Relaxed surfaces of YMoB4 (Pbam)

Miller indices refer to the conventional cell with roughly a = 6.0 Å, b = 11.7 Å, c = 3.6 Å. A slab's termination, or an adsorbate's site, needn't be the most stable one. Unless it was free, the lattice is the bulk crystal's, which may come from another functional.

A (041) slab (64 B, 16 Mo and 16 Y atoms), relaxed in r2SCAN:
96
Lattice="6.0239 0 0 0 18.5867 0 0 0 23.2702" pbc="T T F"
B 5.267 4.532 7.779
B 3.769 13.825 7.779
Y 3.761 2.313 7.965
B 0.756 5.12 7.978
B 0.068 8.972 7.983
B 4.427 8.971 7.973
Y 5.275 11.606 7.965
B 2.256 14.413 7.978
B 2.944 18.266 7.983
B 4.609 18.264 7.973
B 2.292 4.537 8.082
Mo 5.348 6.843 8.112
B 0.72 13.83 8.082
Mo 3.687 16.137 8.112
Mo 0.777 2.943 8.501
B 3.795 5.176 8.456
Y 2.282 7.478 8.461
Mo 2.235 12.237 8.501
B 5.241 14.469 8.456
Y 0.73 16.771 8.461
B 5.854 0.707 8.703
B 3.182 10.001 8.703
B 1.719 0.749 8.754
B 1.293 10.042 8.754
B 5.328 1.852 10.015
Mo 5.276 4.298 10.03
B 4.283 6.411 9.993
B 3.708 11.145 10.015
Mo 3.76 13.591 10.03
B 4.752 15.704 9.993
B 2.203 1.947 10.142
B 0.105 6.49 10.132
B 0.809 11.24 10.142
B 2.907 15.783 10.132
Y 5.274 8.985 10.431
Y 3.762 18.278 10.431
B 3.831 2.451 10.704
Y 2.236 4.742 10.707
B 5.205 11.745 10.704
Y 0.776 14.035 10.707
B 0.685 2.577 10.817
B 2.327 11.87 10.817
Mo 0.764 0.184 10.891
Mo 2.248 9.477 10.891
B 3.137 7.274 11.089
B 5.899 16.568 11.089
B 1.284 7.317 11.19
B 1.728 16.611 11.19
B 4.296 3.614 12.08
B 4.74 12.907 12.08
B 0.125 3.657 12.182
B 2.887 12.95 12.182
Mo 5.26 1.454 12.379
Mo 3.776 10.747 12.379
B 3.697 8.354 12.453
B 5.339 17.648 12.453
Y 5.248 6.189 12.564
B 0.819 8.48 12.566
Y 3.788 15.483 12.564
B 2.193 17.773 12.566
Y 2.262 1.946 12.84
Y 0.75 11.24 12.84
B 3.117 4.442 13.138
B 5.215 8.984 13.129
B 5.919 13.735 13.138
B 3.821 18.277 13.129
Mo 2.264 6.633 13.24
Mo 0.748 15.926 13.24
B 1.272 4.52 13.277
B 2.316 9.079 13.256
B 1.74 13.814 13.277
B 0.696 18.373 13.256
B 4.305 0.889 14.516
B 4.731 10.183 14.516
B 0.17 0.93 14.568
B 2.842 10.224 14.568
Y 5.294 3.453 14.809
B 0.783 5.755 14.814
Mo 3.789 7.988 14.769
Y 3.742 12.747 14.809
B 2.229 15.049 14.814
Mo 5.247 17.281 14.769
Mo 2.336 4.088 15.159
B 5.304 6.394 15.188
Mo 0.676 13.381 15.159
B 3.732 15.688 15.188
B 1.415 1.96 15.297
B 3.08 1.959 15.287
B 3.768 5.811 15.292
Y 0.749 8.618 15.305
B 1.597 11.253 15.297
B 5.956 11.252 15.287
B 5.268 15.104 15.292
Y 2.263 17.912 15.305
B 2.255 6.399 15.492
B 0.757 15.693 15.492

A (041) slab with O added as an adsorbate (64 B, 16 Mo, 1 O and 16 Y atoms), relaxed in r2SCAN with the first 48 atoms held:
97
Lattice="6.0239 0 0 0 18.5867 0 0 0 23.2702" pbc="T T F"
B 5.267 4.532 6.529
B 3.769 13.825 6.529
Y 3.761 2.313 6.715
B 0.756 5.12 6.728
B 0.068 8.972 6.733
B 4.427 8.971 6.723
Y 5.275 11.606 6.715
B 2.256 14.413 6.728
B 2.944 18.266 6.733
B 4.609 18.264 6.723
B 2.292 4.537 6.832
B 0.72 13.83 6.832
Mo 5.348 6.843 6.862
Mo 3.687 16.137 6.862
B 3.795 5.176 7.206
Y 2.282 7.478 7.211
B 5.241 14.469 7.206
Y 0.73 16.771 7.211
Mo 0.777 2.943 7.251
Mo 2.235 12.237 7.251
B 1.719 0.749 7.504
B 5.854 0.707 7.453
B 1.293 10.042 7.504
B 3.182 10.001 7.453
B 4.283 6.411 8.743
B 4.752 15.704 8.743
B 5.328 1.852 8.765
Mo 5.276 4.298 8.78
B 3.708 11.145 8.765
Mo 3.76 13.591 8.78
B 2.203 1.947 8.892
B 0.105 6.49 8.882
B 0.809 11.24 8.892
B 2.907 15.783 8.882
Y 5.274 8.985 9.181
Y 3.762 18.278 9.181
B 3.831 2.451 9.454
Y 2.236 4.742 9.457
B 5.205 11.745 9.454
Y 0.776 14.035 9.457
Mo 0.764 0.184 9.641
B 0.685 2.577 9.567
Mo 2.248 9.477 9.641
B 2.327 11.87 9.567
B 3.137 7.274 9.839
B 5.899 16.568 9.839
B 1.284 7.317 9.94
B 1.728 16.611 9.94
B 4.741 12.901 10.829
B 0.152 3.644 10.931
B 4.332 3.614 10.861
B 2.888 12.944 10.933
Mo 5.26 1.442 11.131
Mo 3.772 10.745 11.124
B 3.694 8.349 11.193
B 5.336 17.636 11.199
Y 5.25 6.19 11.284
B 0.813 8.481 11.306
Y 3.786 15.474 11.313
B 2.19 17.765 11.316
Y 2.265 1.947 11.607
Y 0.742 11.219 11.589
B 5.209 8.958 11.883
B 5.922 13.715 11.889
B 3.817 18.26 11.879
B 3.233 4.515 12.011
Mo 2.251 6.632 11.979
B 2.315 9.067 12.007
B 1.742 13.801 12.031
Mo 0.746 15.917 11.987
B 0.693 18.357 12.004
B 1.266 4.505 12.064
B 0.157 0.886 13.325
B 4.295 0.851 13.273
B 2.852 10.222 13.303
B 4.72 10.157 13.269
B 3.771 5.631 13.462
B 0.758 5.698 13.548
Mo 3.794 7.945 13.506
B 2.223 15.022 13.546
Mo 5.243 17.253 13.515
Y 5.262 3.389 13.564
Y 3.737 12.73 13.561
Mo 2.239 4.005 13.948
B 5.267 6.347 13.86
Mo 0.666 13.351 13.91
B 3.727 15.653 13.937
B 1.599 11.222 14.036
B 5.954 11.217 14.038
B 1.397 1.909 14.065
B 3.073 1.908 14.053
Y 0.796 8.535 14.099
B 5.263 15.081 14.062
Y 2.258 17.88 14.054
B 0.754 15.662 14.236
B 2.344 6.251 14.349
O 2.449 7.382 15.152

A (041) slab with S added as an adsorbate (64 B, 16 Mo, 1 S and 16 Y atoms), relaxed in r2SCAN with the first 48 atoms held:
97
Lattice="6.0239 0 0 0 18.5867 0 0 0 23.2702" pbc="T T F"
B 5.267 4.532 6.529
B 3.769 13.825 6.529
Y 3.761 2.313 6.715
B 0.756 5.12 6.728
B 0.068 8.972 6.733
B 4.427 8.971 6.723
Y 5.275 11.606 6.715
B 2.256 14.413 6.728
B 2.944 18.266 6.733
B 4.609 18.264 6.723
B 2.292 4.537 6.832
B 0.72 13.83 6.832
Mo 5.348 6.843 6.862
Mo 3.687 16.137 6.862
B 3.795 5.176 7.206
Y 2.282 7.478 7.211
B 5.241 14.469 7.206
Y 0.73 16.771 7.211
Mo 0.777 2.943 7.251
Mo 2.235 12.237 7.251
B 1.719 0.749 7.504
B 5.854 0.707 7.453
B 1.293 10.042 7.504
B 3.182 10.001 7.453
B 4.283 6.411 8.743
B 4.752 15.704 8.743
B 5.328 1.852 8.765
Mo 5.276 4.298 8.78
B 3.708 11.145 8.765
Mo 3.76 13.591 8.78
B 2.203 1.947 8.892
B 0.105 6.49 8.882
B 0.809 11.24 8.892
B 2.907 15.783 8.882
Y 5.274 8.985 9.181
Y 3.762 18.278 9.181
B 3.831 2.451 9.454
Y 2.236 4.742 9.457
B 5.205 11.745 9.454
Y 0.776 14.035 9.457
Mo 0.764 0.184 9.641
B 0.685 2.577 9.567
Mo 2.248 9.477 9.641
B 2.327 11.87 9.567
B 3.137 7.274 9.839
B 5.899 16.568 9.839
B 1.284 7.317 9.94
B 1.728 16.611 9.94
B 4.295 3.609 10.829
B 0.125 3.652 10.932
B 2.857 12.938 10.931
B 4.702 12.909 10.86
Mo 5.264 1.453 11.122
Mo 3.777 10.736 11.132
B 3.7 8.341 11.197
B 5.349 17.648 11.184
Y 5.251 6.181 11.312
B 0.822 8.47 11.315
Y 3.787 15.483 11.281
B 2.2 17.776 11.31
Y 2.27 1.928 11.582
Y 0.747 11.236 11.6
B 3.113 4.425 11.888
B 5.219 8.964 11.877
B 3.833 18.258 11.88
B 1.27 4.509 12.03
Mo 2.267 6.622 11.985
B 2.32 9.061 12.003
B 5.803 13.804 12.013
Mo 0.765 15.938 12.01
B 0.697 18.362 12.011
B 1.737 13.789 12.07
B 0.167 0.936 13.298
B 4.315 0.877 13.261
B 4.742 10.14 13.271
B 2.856 10.173 13.325
B 0.789 5.734 13.541
Mo 3.794 7.961 13.513
B 5.264 14.919 13.454
Mo 5.225 17.241 13.517
Y 5.297 3.438 13.56
Y 3.768 12.682 13.561
B 2.24 14.998 13.567
Mo 2.341 4.06 13.911
B 5.307 6.357 13.937
Mo 0.766 13.273 13.948
B 3.761 15.628 13.855
B 3.087 1.945 14.022
B 1.412 1.954 14.025
B 5.964 11.193 14.044
B 3.773 5.792 14.071
Y 0.755 8.58 14.052
B 1.62 11.191 14.056
Y 2.251 17.863 14.098
B 2.258 6.374 14.234
B 0.651 15.508 14.327
S 0.373 16.752 15.674
